Relaxed structures from a DFT study of these cases:
- tetrakis(dimethylamido)hafnium adsorbed on a full inhibitor layer of acetic acid (bound by AcOH → C2H3O2* + H*; 3.2 per nm²) on bare C54-TiSi2(001)
- the reaction [C2H3O2]* + Hf(NMe2)4 → NMe2* + [C2H3O2]Hf(NMe2)3* (Hf(NMe2)4 = tetrakis(dimethylamido)hafnium) at a full inhibitor layer of acetic acid (bound by AcOH → C2H3O2* + H*; 3.2 per nm²) on bare C54-TiSi2(001)
- tetrakis(dimethylamido)hafnium adsorbed on a full inhibitor layer of acetic acid (bound by AcOH → C2H3O2* + H*; 3.2 per nm²), less one molecule per cell, on bare C54-TiSi2(001)
- the reaction Hf(NMe2)4 → C8H23HfN4* + H* (by C-H scission; Hf(NMe2)4 = tetrakis(dimethylamido)hafnium) at a full inhibitor layer of acetic acid (bound by AcOH → C2H3O2* + H*; 3.2 per nm²), less one molecule per cell, on bare C54-TiSi2(001)
- the reaction [C2H3O2]* + Hf(NMe2)4 → NMe2* + [C2H3O2]Hf(NMe2)3* (Hf(NMe2)4 = tetrakis(dimethylamido)hafnium) at a full inhibitor layer of acetic acid (bound by AcOH → C2H3O2* + H*; 3.2 per nm²), less one molecule per cell, on bare C54-TiSi2(001)
- the reaction Hf(NMe2)4 → Hf(NMe2)3* + NMe2* (Hf(NMe2)4 = tetrakis(dimethylamido)hafnium) at a full inhibitor layer of acetic acid (bound by AcOH → C2H3O2* + H*; 3.2 per nm²), less one molecule per cell, on bare C54-TiSi2(001)

They can include metastable forms and reference structures, such as a clean host or a free molecule. Learned potentials proposed many of the starting structures, and made any amorphous part.

A slab (C18H44HfN4O10Si64Ti32), relaxed in r2SCAN+rVV10 with the first 48 atoms held:
173
Lattice="12.5473 0 0 -1.763 12.492 0 0 0 27.5" pbc="T T F"
Si 4.962 0.254 6
Ti 2.242 0.781 6
Si 12.07 1.307 6
Si 9.447 1.816 6
Ti 6.727 2.342 6
Si 4.008 2.869 6
Si 1.384 3.377 6
Ti 11.212 3.904 6
Si 8.493 4.43 6
Si 5.869 4.939 6
Ti 3.15 5.465 6
Si 0.43 5.992 6
Si 10.354 6.5 6
Ti 7.634 7.027 6
Si 4.915 7.553 6
Si 2.292 8.062 6
Ti -0.428 8.588 6
Si 9.4 9.115 6
Si 6.776 9.623 6
Ti 4.057 10.15 6
Si 1.338 10.676 6
Si -1.286 11.184 6
Ti 8.542 11.711 6
Si 5.822 12.238 6
Ti 0 0 8.127
Si 9.828 0.527 8.127
Si 7.204 1.035 8.127
Ti 4.485 1.562 8.127
Si 1.765 2.088 8.127
Si 11.689 2.596 8.127
Ti 8.97 3.123 8.127
Si 6.25 3.65 8.127
Si 3.627 4.158 8.127
Ti 0.907 4.684 8.127
Si 10.735 5.211 8.127
Si 8.112 5.719 8.127
Ti 5.392 6.246 8.127
Si 2.673 6.773 8.127
Si 0.049 7.281 8.127
Ti 9.877 7.808 8.127
Si 7.158 8.334 8.127
Si 4.534 8.842 8.127
Ti 1.815 9.369 8.127
Si -0.905 9.896 8.127
Si 9.019 10.404 8.127
Ti 6.299 10.931 8.127
Si 3.58 11.457 8.127
Si 0.956 11.965 8.127
Ti 10.77 1.549 10.245
Si 9.87 4.137 10.25
Ti 7.157 4.705 10.25
Si 6.323 7.309 10.247
Ti 3.59 7.827 10.245
Si 5.404 9.92 10.236
Si 9.805 11.471 10.249
Si 7.198 12.009 10.241
Si 3.535 0.512 10.331
Si 0.946 0.989 10.303
Si 8.057 2.097 10.27
Si 5.445 2.619 10.254
Ti 2.692 3.128 10.27
Si -0.07 3.649 10.252
Si 4.428 5.274 10.309
Si 1.844 5.735 10.314
Ti 11.639 6.205 10.321
Si 8.942 6.736 10.258
Si 0.839 8.36 10.303
Si 10.842 8.836 10.332
Ti 8.07 9.342 10.348
Si 2.807 10.398 10.274
Ti 0.033 10.911 10.315
Ti 6.281 0.038 10.354
Si 3.39 1.856 12.345
Si 10.421 2.876 12.299
Si 7.516 3.372 12.307
Si 1.956 4.413 12.348
Si 7.49 10.877 12.303
Si 11.216 0.288 12.403
Ti 0.431 2.321 12.372
Ti 4.923 3.954 12.378
Ti 9.365 5.402 12.408
Si 6.691 6.027 12.377
Si 4.333 6.795 12.412
Si 10.869 7.477 12.355
Ti 5.928 8.679 12.424
Si 3.298 9.204 12.363
Si 0.911 9.712 12.413
Si 5.024 11.084 12.442
Si -0.8 12.036 12.368
Ti 8.6 0.854 12.524
Si 5.819 1.501 12.523
Si -0.576 4.799 12.506
Ti 1.227 6.998 12.485
Si 8.503 7.858 12.52
Ti 10.068 10.118 12.46
Ti 2.477 11.754 12.538
H 11.737 1.505 13.525
O 2.104 1.612 13.496
H 9.654 2.208 13.492
H 8.347 4.12 13.453
O 3.256 4.633 13.507
H 6.142 4.92 13.526
O -0.431 7.74 13.528
H 10.952 5.294 13.681
O 4.239 11.693 13.895
C 1.911 0.165 13.962
C 3.406 6.07 13.965
C -0.181 9.182 13.963
O -1.384 9.811 13.999
O 2.156 6.598 14.095
O 1.372 12.085 14.079
C 6.377 0.592 14.189
O 7.759 0.682 14.229
O 8.542 8.42 14.29
O 6.344 8.744 14.451
H 8.67 5.685 14.813
C 7.488 8.764 14.953
H 5.101 5.588 15.231
C 1.196 0.217 15.288
H 0.33 0.878 15.265
C 4.129 6.077 15.289
H 1.351 8.469 15.302
C 0.48 9.122 15.316
H 1.557 4.045 15.384
H 4.674 0.787 15.48
C 5.745 0.985 15.498
H -0.904 11.705 15.545
H 9.593 1.527 15.607
H 7.54 3.573 15.554
H 4.277 7.115 15.591
H 0.796 10.126 15.597
H 5.912 2.048 15.679
H 10.682 0.147 15.757
H 0.235 6.242 15.793
H 9.964 6.346 15.828
C 9.032 5.779 15.864
H 3.507 5.572 16.031
H -0.243 8.748 16.047
H 1.899 0.565 16.05
H 6.207 0.413 16.308
C 10.071 0.865 16.331
C 7.691 9.261 16.342
H 7.696 10.356 16.294
C 1.272 3.769 16.409
H 8.267 6.393 16.37
H 1.179 2.685 16.453
N 9.195 4.503 16.49
C 7.941 3.779 16.559
H 8.642 8.926 16.747
H 9.266 0.291 16.819
N 0.036 4.391 16.812
C 0.107 5.839 16.805
H 6.857 8.964 16.975
H 8.067 2.809 17.053
H 2.104 4.066 17.068
H 7.172 4.341 17.115
H -0.809 6.273 17.232
N 10.86 1.611 17.284
Hf 10.816 3.648 17.418
H 0.945 6.206 17.419
H 12.182 0.037 17.779
C 11.49 0.746 18.259
H 10.748 0.151 18.815
H 12.059 1.33 18.987
N 10.76 4.114 19.403
H 8.664 3.921 19.462
H 0.265 4.412 19.699
C 9.505 4.155 20.123
C 11.877 4.429 20.264
H 9.313 5.149 20.556
H 11.774 5.428 20.716
H 9.484 3.43 20.952
H 11.968 3.711 21.094

A slab (C18H44HfN4O10Si64Ti32), relaxed in r2SCAN+rVV10 with the first 48 atoms held:
173
Lattice="12.5473 0 0 -1.763 12.492 0 0 0 27.5" pbc="T T F"
Si 4.962 0.254 6
Ti 2.242 0.781 6
Si 12.07 1.307 6
Si 9.447 1.816 6
Ti 6.727 2.342 6
Si 4.008 2.869 6
Si 1.384 3.377 6
Ti 11.212 3.904 6
Si 8.493 4.43 6
Si 5.869 4.939 6
Ti 3.15 5.465 6
Si 0.43 5.992 6
Si 10.354 6.5 6
Ti 7.634 7.027 6
Si 4.915 7.553 6
Si 2.292 8.062 6
Ti -0.428 8.588 6
Si 9.4 9.115 6
Si 6.776 9.623 6
Ti 4.057 10.15 6
Si 1.338 10.676 6
Si -1.286 11.184 6
Ti 8.542 11.711 6
Si 5.822 12.238 6
Ti 0 0 8.127
Si 9.828 0.527 8.127
Si 7.204 1.035 8.127
Ti 4.485 1.562 8.127
Si 1.765 2.088 8.127
Si 11.689 2.596 8.127
Ti 8.97 3.123 8.127
Si 6.25 3.65 8.127
Si 3.627 4.158 8.127
Ti 0.907 4.684 8.127
Si 10.735 5.211 8.127
Si 8.112 5.719 8.127
Ti 5.392 6.246 8.127
Si 2.673 6.773 8.127
Si 0.049 7.281 8.127
Ti 9.877 7.808 8.127
Si 7.158 8.334 8.127
Si 4.534 8.842 8.127
Ti 1.815 9.369 8.127
Si -0.905 9.896 8.127
Si 9.019 10.404 8.127
Ti 6.299 10.931 8.127
Si 3.58 11.457 8.127
Si 0.956 11.965 8.127
Si 9.885 4.13 10.233
Ti 7.159 4.699 10.247
Si 8.928 6.758 10.234
Si 6.317 7.312 10.243
Ti 3.59 7.822 10.236
Si 5.406 9.913 10.233
Si 9.808 11.488 10.24
Si 7.197 12.011 10.245
Ti 6.284 0.035 10.349
Si 3.523 0.514 10.325
Ti 10.757 1.558 10.268
Si 8.044 2.094 10.269
Si 5.444 2.614 10.254
Ti 2.7 3.112 10.289
Si -0.045 3.602 10.303
Si 4.431 5.269 10.307
Si 1.836 5.719 10.316
Ti 11.634 6.224 10.274
Si 0.84 8.359 10.298
Si 10.839 8.845 10.317
Si 2.811 10.388 10.258
Ti 0.024 10.919 10.317
Si 0.931 1.037 10.387
Ti 8.071 9.35 10.352
Si 10.359 2.889 12.33
Si 7.544 3.388 12.322
Ti 9.333 5.408 12.33
Si 10.846 7.461 12.327
Si 3.304 9.197 12.344
Si 7.505 10.887 12.318
Si 11.204 0.266 12.411
Si 3.398 1.819 12.365
Ti 4.923 3.945 12.375
Si 1.971 4.402 12.371
Si -0.6 4.87 12.383
Si 6.695 6.024 12.368
Si 4.352 6.804 12.391
Ti 5.946 8.686 12.421
Si 0.907 9.695 12.404
Ti 10.086 10.119 12.424
Si 5.04 11.076 12.435
Si -0.797 12.026 12.374
Ti 8.573 0.855 12.532
Si 5.819 1.494 12.516
Ti 1.207 6.977 12.463
Si 8.504 7.85 12.545
Ti 2.503 11.723 12.495
Ti 0.384 2.423 12.688
O 2.165 1.511 13.544
H 9.62 2.186 13.545
H 8.329 4.226 13.474
O 3.29 4.66 13.505
H 6.127 4.926 13.516
H 10.788 5.464 13.507
O -0.451 7.704 13.502
H 11.665 1.331 13.698
C 3.438 6.101 13.95
C -0.197 9.132 13.948
O 4.238 11.676 13.881
C 1.958 0.064 13.964
O 11.148 9.766 13.981
O 1.408 11.96 14.049
O 2.19 6.635 14.063
C 6.373 0.571 14.179
O 7.754 0.647 14.249
O 8.498 8.233 14.363
O 6.318 8.679 14.456
H 9.527 11.754 14.85
H 11.6 4.845 14.999
H 0.732 5.344 15.048
C 7.419 8.487 15.018
N 0.427 3.224 15.139
H 5.103 5.599 15.247
C 4.147 6.122 15.282
H 1.311 8.373 15.285
C 0.45 9.039 15.307
H 7.887 11.305 15.333
C -0.492 12.477 15.307
H 0.445 0.687 15.389
H 4.635 0.771 15.418
H 2.456 3.749 15.438
H 7.529 3.779 15.448
C 0.024 4.608 15.436
H -0.895 11.473 15.42
C 5.705 0.974 15.47
H 8.792 5.739 15.576
H 4.326 7.163 15.556
H 0.782 10.028 15.619
H 5.86 2.038 15.651
C 8.834 11.747 15.688
H 2.105 2.077 15.8
H 8.214 2.205 15.825
C 1.705 3.077 15.858
Hf 11.105 2.483 15.992
H 3.505 5.661 16.037
H -0.288 8.657 16.019
H 1.991 0.164 16.107
C 8.215 3.251 16.128
N 9.549 3.83 16.055
N 10.383 0.575 16.215
H 6.139 0.406 16.299
C 9.441 5.25 16.32
H 10.404 5.759 16.299
H -0.03 4.772 16.526
C 7.51 8.502 16.507
H 9.252 11.067 16.451
H 8.542 8.6 16.832
H 1.562 3.331 16.917
H 7.11 7.553 16.878
H 6.893 9.304 16.907
H 8.461 0.131 16.976
H 7.791 3.332 17.143
C 9.444 0.478 17.325
H 8.988 5.431 17.308
H 9.307 1.44 17.825
H -0.04 0.651 17.896
N 11.755 2.615 17.915
H 8.046 12.259 18.082
H 11.03 4.535 18.363
C -0.09 1.521 18.555
H 0.941 1.798 18.826
C 11.603 3.729 18.823
H 0.029 4.142 19.135
H 11.952 1.211 19.483
H 11.077 3.426 19.742

A slab (C18H44HfN4O10Si64Ti32), relaxed in r2SCAN+rVV10 with the first 48 atoms held:
173
Lattice="12.5473 0 0 -1.763 12.492 0 0 0 27.5" pbc="T T F"
Si 4.962 0.254 6
Ti 2.242 0.781 6
Si 12.07 1.307 6
Si 9.447 1.816 6
Ti 6.727 2.342 6
Si 4.008 2.869 6
Si 1.384 3.377 6
Ti 11.212 3.904 6
Si 8.493 4.43 6
Si 5.869 4.939 6
Ti 3.15 5.465 6
Si 0.43 5.992 6
Si 10.354 6.5 6
Ti 7.634 7.027 6
Si 4.915 7.553 6
Si 2.292 8.062 6
Ti -0.428 8.588 6
Si 9.4 9.115 6
Si 6.776 9.623 6
Ti 4.057 10.15 6
Si 1.338 10.676 6
Si -1.286 11.184 6
Ti 8.542 11.711 6
Si 5.822 12.238 6
Ti 0 0 8.127
Si 9.828 0.527 8.127
Si 7.204 1.035 8.127
Ti 4.485 1.562 8.127
Si 1.765 2.088 8.127
Si 11.689 2.596 8.127
Ti 8.97 3.123 8.127
Si 6.25 3.65 8.127
Si 3.627 4.158 8.127
Ti 0.907 4.684 8.127
Si 10.735 5.211 8.127
Si 8.112 5.719 8.127
Ti 5.392 6.246 8.127
Si 2.673 6.773 8.127
Si 0.049 7.281 8.127
Ti 9.877 7.808 8.127
Si 7.158 8.334 8.127
Si 4.534 8.842 8.127
Ti 1.815 9.369 8.127
Si -0.905 9.896 8.127
Si 9.019 10.404 8.127
Ti 6.299 10.931 8.127
Si 3.58 11.457 8.127
Si 0.956 11.965 8.127
Ti 10.769 1.55 10.245
Si 6.322 7.309 10.247
Ti 3.59 7.827 10.245
Si 5.405 9.918 10.236
Si 9.803 11.472 10.25
Si 7.198 12.008 10.241
Si 3.536 0.51 10.33
Si 0.946 0.988 10.302
Si 8.056 2.096 10.27
Si 5.445 2.618 10.254
Ti 2.693 3.127 10.269
Si -0.071 3.648 10.252
Si 9.87 4.138 10.251
Ti 7.156 4.706 10.251
Si 4.427 5.274 10.31
Si 1.844 5.736 10.313
Ti 11.639 6.205 10.32
Si 8.941 6.737 10.258
Si 0.839 8.359 10.301
Si 10.841 8.836 10.332
Ti 8.07 9.343 10.348
Si 2.807 10.396 10.275
Ti 0.033 10.911 10.316
Ti 6.281 0.037 10.354
Si 3.392 1.855 12.344
Si 10.421 2.876 12.301
Si 7.517 3.374 12.308
Si 1.956 4.413 12.346
Si 7.49 10.877 12.303
Si 11.216 0.289 12.403
Ti 0.432 2.321 12.371
Ti 4.923 3.953 12.378
Ti 9.363 5.403 12.41
Si 6.687 6.029 12.376
Si 4.328 6.8 12.417
Si 10.872 7.475 12.356
Ti 5.928 8.679 12.426
Si 3.301 9.203 12.365
Si 0.913 9.708 12.412
Si 5.023 11.085 12.441
Si -0.801 12.036 12.367
Ti 8.6 0.853 12.526
Si 5.821 1.5 12.52
Si -0.574 4.801 12.504
Ti 1.227 6.997 12.484
Si 8.506 7.86 12.518
Ti 10.07 10.117 12.459
Ti 2.476 11.751 12.534
H 11.738 1.506 13.529
O 2.106 1.611 13.494
H 9.655 2.209 13.496
H 8.348 4.125 13.456
O 3.254 4.63 13.505
H 6.138 4.924 13.526
O -0.432 7.74 13.532
H 10.949 5.295 13.677
O 4.241 11.695 13.896
C 1.912 0.165 13.959
C 3.399 6.066 13.968
C -0.181 9.181 13.964
O -1.383 9.813 13.999
O 2.148 6.59 14.097
O 1.372 12.083 14.076
C 6.38 0.593 14.188
O 7.761 0.684 14.236
O 8.547 8.424 14.289
O 6.349 8.744 14.45
H 8.684 5.727 14.814
C 7.494 8.771 14.95
H 5.09 5.578 15.237
C 1.198 0.217 15.284
H 0.331 0.877 15.259
C 4.117 6.068 15.294
H 1.353 8.472 15.302
C 0.482 9.126 15.315
H 1.52 4.046 15.384
H 4.668 0.791 15.465
C 5.738 0.992 15.491
H 7.524 3.595 15.528
H -0.901 11.705 15.544
H 9.576 1.484 15.65
H 4.266 7.104 15.601
H 0.799 10.131 15.593
H 5.902 2.056 15.668
H 10.705 0.137 15.792
H 0.28 6.265 15.843
H 9.996 6.339 15.839
C 9.053 5.79 15.865
H 1.9 0.569 16.045
H 3.493 5.559 16.032
H -0.239 8.754 16.049
H 6.195 0.423 16.307
C 7.696 9.281 16.335
H 7.643 10.374 16.285
C 10.093 0.849 16.371
H 1.128 2.683 16.447
C 1.246 3.765 16.411
H 8.303 6.405 16.392
C 7.936 3.787 16.53
N 9.197 4.496 16.459
H 8.668 8.994 16.725
N 0.032 4.413 16.846
H 9.319 0.263 16.894
C 0.147 5.859 16.853
H 8.058 2.812 17.016
H 6.887 8.944 16.981
H 2.097 4.035 17.058
H 7.177 4.35 17.099
N 10.891 1.63 17.288
H -0.752 6.316 17.289
Hf 10.799 3.663 17.424
H 1.002 6.193 17.462
H 12.266 0.096 17.763
C 11.577 0.8 18.255
H 10.873 0.202 18.854
H 12.166 1.41 18.946
H 8.544 4.312 19.338
N 10.643 4.2 19.387
H 0.155 4.216 19.788
C 9.375 4.461 20.033
C 11.751 4.389 20.297
H 9.31 5.496 20.405
H 11.772 5.411 20.707
H 9.212 3.798 20.895
H 11.695 3.701 21.155

A slab (C18H44HfN4O10Si64Ti32), relaxed in r2SCAN+rVV10 with the first 48 atoms held:
173
Lattice="12.5473 0 0 -1.763 12.492 0 0 0 27.5" pbc="T T F"
Si 4.962 0.254 6
Ti 2.242 0.781 6
Si 12.07 1.307 6
Si 9.447 1.816 6
Ti 6.727 2.342 6
Si 4.008 2.869 6
Si 1.384 3.377 6
Ti 11.212 3.904 6
Si 8.493 4.43 6
Si 5.869 4.939 6
Ti 3.15 5.465 6
Si 0.43 5.992 6
Si 10.354 6.5 6
Ti 7.634 7.027 6
Si 4.915 7.553 6
Si 2.292 8.062 6
Ti -0.428 8.588 6
Si 9.4 9.115 6
Si 6.776 9.623 6
Ti 4.057 10.15 6
Si 1.338 10.676 6
Si -1.286 11.184 6
Ti 8.542 11.711 6
Si 5.822 12.238 6
Ti 0 0 8.127
Si 9.828 0.527 8.127
Si 7.204 1.035 8.127
Ti 4.485 1.562 8.127
Si 1.765 2.088 8.127
Si 11.689 2.596 8.127
Ti 8.97 3.123 8.127
Si 6.25 3.65 8.127
Si 3.627 4.158 8.127
Ti 0.907 4.684 8.127
Si 10.735 5.211 8.127
Si 8.112 5.719 8.127
Ti 5.392 6.246 8.127
Si 2.673 6.773 8.127
Si 0.049 7.281 8.127
Ti 9.877 7.808 8.127
Si 7.158 8.334 8.127
Si 4.534 8.842 8.127
Ti 1.815 9.369 8.127
Si -0.905 9.896 8.127
Si 9.019 10.404 8.127
Ti 6.299 10.931 8.127
Si 3.58 11.457 8.127
Si 0.956 11.965 8.127
Si 9.885 4.154 10.241
Si 8.915 6.757 10.25
Ti 3.57 7.828 10.249
Si 5.403 9.913 10.241
Si 9.802 11.47 10.236
Si 3.547 0.503 10.333
Si 0.953 0.974 10.264
Ti 10.772 1.548 10.259
Si 8.052 2.09 10.266
Si 5.448 2.614 10.257
Ti 2.697 3.13 10.279
Si -0.051 3.647 10.285
Ti 7.164 4.709 10.259
Si 4.428 5.275 10.315
Si 1.818 5.738 10.31
Ti 11.644 6.205 10.342
Si 6.315 7.313 10.25
Si 0.85 8.352 10.318
Si 10.819 8.872 10.277
Si 2.818 10.389 10.284
Ti 0.032 10.911 10.286
Si 7.201 12.001 10.254
Ti 6.284 0.025 10.356
Ti 8.073 9.33 10.355
Si 3.409 1.848 12.344
Ti 0.488 2.234 12.324
Si 10.403 2.905 12.325
Si 7.529 3.364 12.311
Si 1.915 4.419 12.338
Ti 9.392 5.389 12.347
Si 10.834 7.622 12.313
Si 0.891 9.748 12.348
Si 7.471 10.857 12.324
Si -0.794 12.007 12.344
Si 11.23 0.276 12.399
Ti 4.934 3.95 12.375
H 11.324 5.762 12.386
Si 6.642 6.046 12.36
Si 4.218 6.839 12.447
Ti 5.904 8.659 12.439
Si 3.271 9.167 12.413
Ti 10.041 10.123 12.423
Ti 8.615 0.858 12.539
Si 5.842 1.486 12.518
Ti 1.379 7.055 12.47
Si 5.015 11.064 12.451
Ti 2.49 11.762 12.544
Si 8.467 7.818 12.56
Si -0.376 4.458 13.066
H 8.301 4.219 13.446
H 11.806 1.407 13.516
O 2.122 1.577 13.503
H 9.687 2.166 13.526
O 3.214 4.607 13.529
H 6.157 4.921 13.496
O -0.403 7.747 13.472
C 1.919 0.131 13.945
C -0.191 9.225 13.896
O 4.254 11.695 13.911
C 3.356 5.988 14.035
O 11.14 9.803 13.99
O 1.384 12.058 14.085
C 6.417 0.59 14.192
O 7.797 0.663 14.253
O 2.082 6.463 14.409
O 8.479 8.22 14.381
H 9.766 4.972 14.52
O 6.303 8.7 14.479
H 10.615 6.558 14.779
N -0.668 4.837 14.874
C 7.415 8.551 15.029
H 5.068 5.182 15.062
C 10.581 5.51 15.063
H 1.471 8.654 15.093
H 0.305 0.798 15.226
C 4.312 5.95 15.218
C 0.537 9.194 15.198
C 1.181 0.154 15.262
H 10.889 2.987 15.301
H 4.822 6.904 15.332
H 0.103 2.93 15.417
H 2.098 3.311 15.405
H 4.702 0.897 15.454
C 5.784 1.022 15.49
H 0.791 10.209 15.5
H -0.919 11.637 15.494
C 11.779 3.549 15.611
H 6.027 2.072 15.669
H 3.338 8.311 15.762
H 1.866 0.495 16.042
H -0.084 8.747 15.977
H 10.285 5.452 16.11
H 3.769 5.72 16.139
H 6.194 0.423 16.309
Hf 1.095 6.08 16.335
H 3.554 3.228 16.38
C 2.458 3.317 16.435
C 7.551 8.735 16.504
H 11.711 3.749 16.682
H 11.012 7.849 16.8
C 3.149 8.452 16.825
H 8.557 9.064 16.755
H 2.078 2.419 16.939
H 6.803 9.438 16.861
H 7.377 7.77 16.989
H 2.894 9.513 16.97
N 2.069 4.517 17.146
N 2.089 7.59 17.321
H 4.095 8.272 17.358
N -0.513 6.193 17.64
C 11.056 7.26 17.718
H 10.042 6.861 17.885
H 3.798 4.59 18.36
C 2.701 4.56 18.451
H 11.266 7.949 18.552
C 1.786 7.998 18.682
H 1.448 9.046 18.718
H 0.014 4.482 18.75
H 10.827 4.861 18.762
C -0.708 5.298 18.766
H 2.449 3.664 19.036
H 2.385 5.435 19.016
H 1.01 7.374 19.121
H 2.68 7.934 19.322
H -0.603 5.827 19.729

A slab (C18H44HfN4O10Si64Ti32), relaxed in r2SCAN+rVV10 with the first 48 atoms held:
173
Lattice="12.5473 0 0 -1.763 12.492 0 0 0 27.5" pbc="T T F"
Si 4.962 0.254 6
Ti 2.242 0.781 6
Si 12.07 1.307 6
Si 9.447 1.816 6
Ti 6.727 2.342 6
Si 4.008 2.869 6
Si 1.384 3.377 6
Ti 11.212 3.904 6
Si 8.493 4.43 6
Si 5.869 4.939 6
Ti 3.15 5.465 6
Si 0.43 5.992 6
Si 10.354 6.5 6
Ti 7.634 7.027 6
Si 4.915 7.553 6
Si 2.292 8.062 6
Ti -0.428 8.588 6
Si 9.4 9.115 6
Si 6.776 9.623 6
Ti 4.057 10.15 6
Si 1.338 10.676 6
Si -1.286 11.184 6
Ti 8.542 11.711 6
Si 5.822 12.238 6
Ti 0 0 8.127
Si 9.828 0.527 8.127
Si 7.204 1.035 8.127
Ti 4.485 1.562 8.127
Si 1.765 2.088 8.127
Si 11.689 2.596 8.127
Ti 8.97 3.123 8.127
Si 6.25 3.65 8.127
Si 3.627 4.158 8.127
Ti 0.907 4.684 8.127
Si 10.735 5.211 8.127
Si 8.112 5.719 8.127
Ti 5.392 6.246 8.127
Si 2.673 6.773 8.127
Si 0.049 7.281 8.127
Ti 9.877 7.808 8.127
Si 7.158 8.334 8.127
Si 4.534 8.842 8.127
Ti 1.815 9.369 8.127
Si -0.905 9.896 8.127
Si 9.019 10.404 8.127
Ti 6.299 10.931 8.127
Si 3.58 11.457 8.127
Si 0.956 11.965 8.127
Si 9.882 4.146 10.231
Ti 7.15 4.708 10.246
Si 8.919 6.764 10.231
Si 6.307 7.319 10.244
Ti 3.571 7.833 10.242
Si 5.395 9.914 10.237
Si 9.805 11.463 10.232
Si 3.548 0.503 10.327
Si 0.951 0.976 10.276
Ti 10.774 1.552 10.261
Si 8.052 2.094 10.275
Si 5.451 2.614 10.255
Ti 2.689 3.134 10.276
Si -0.061 3.659 10.272
Si 4.422 5.279 10.314
Si 1.826 5.745 10.314
Si 0.838 8.342 10.335
Si 10.841 8.822 10.324
Ti 8.06 9.353 10.338
Si 2.814 10.388 10.284
Ti 0.035 10.909 10.291
Si 7.2 12.01 10.254
Ti 6.283 0.027 10.353
Ti 11.657 6.202 10.364
Si 3.405 1.853 12.337
Ti 0.465 2.274 12.33
Si 10.441 2.959 12.331
Si 7.545 3.398 12.331
Si 1.871 4.435 12.35
Ti 9.359 5.42 12.313
Si 6.651 6.048 12.344
Si 7.476 10.864 12.319
Si -0.788 12.014 12.34
Si 11.219 0.265 12.389
Ti 4.921 3.945 12.368
Si 4.22 6.825 12.428
Ti 5.9 8.662 12.431
Si 3.269 9.172 12.41
Si 0.887 9.73 12.361
Ti 10.071 10.089 12.425
Si 5.007 11.065 12.448
Ti 8.623 0.872 12.541
Si 5.848 1.497 12.511
Ti 1.318 7.018 12.512
Si 10.891 7.411 12.451
Si 8.499 7.879 12.49
Ti 2.482 11.764 12.538
Si -0.506 4.7 12.983
H 11.774 1.406 13.478
O 2.111 1.59 13.487
H 9.697 2.202 13.509
H 8.312 4.228 13.493
O 3.216 4.591 13.523
H 6.145 4.927 13.464
H 10.394 6.204 13.561
O -0.38 7.754 13.594
C 1.92 0.147 13.945
C -0.185 9.231 13.925
O 4.25 11.699 13.907
C 3.388 5.974 14.02
O 11.139 9.816 13.983
O 1.39 12.09 14.086
C 6.412 0.593 14.186
O 7.793 0.663 14.241
O 8.504 8.263 14.318
O 2.123 6.447 14.411
O 6.322 8.694 14.46
H 0.913 3.098 14.877
N -0.462 4.725 14.916
H 10.009 4.233 15.013
H 5.088 5.133 15.047
C 7.45 8.576 14.986
H 0.232 0.709 15.179
H 11.78 2.635 15.208
C 4.375 5.943 15.182
H 4.931 6.876 15.236
H 1.398 8.632 15.206
C 0.534 9.282 15.235
C 1.183 0.188 15.261
H 4.701 0.922 15.449
C -0.004 3.4 15.385
H 0.891 10.292 15.423
C 5.786 1.028 15.485
C 10.738 4.877 15.52
H 10.389 5.905 15.464
H 2.778 3.178 15.632
H -0.786 11.66 15.58
H 6.049 2.072 15.668
H 3.356 8.274 15.656
H 1.813 0.681 16.006
H -0.135 8.979 16.043
H 3.861 5.784 16.133
H 6.185 0.418 16.301
Hf 1.281 5.911 16.39
C 7.638 8.833 16.443
H 0.193 3.419 16.466
H 10.785 4.582 16.568
H 8.147 9.795 16.553
C 3.028 3.3 16.686
H 4.124 3.368 16.746
C 3.19 8.435 16.72
H 2.914 9.492 16.847
H 11.313 7.588 16.885
H 8.285 8.072 16.879
H 6.679 8.876 16.951
H 2.733 2.385 17.22
H 4.153 8.291 17.235
N 2.412 4.475 17.271
N 2.167 7.557 17.266
N -0.24 5.949 17.765
C 11.29 6.977 17.79
H 10.281 6.542 17.859
H 4.037 4.966 18.541
C 2.968 4.708 18.593
C 1.876 8.019 18.613
H 1.489 9.05 18.605
H 11.41 7.651 18.653
H 11.12 4.571 18.846
H 0.317 4.248 18.865
C -0.43 5.041 18.876
H 2.452 5.518 19.106
H 1.143 7.382 19.102
H 2.879 3.805 19.214
H 2.787 8.032 19.231
H -0.362 5.564 19.845
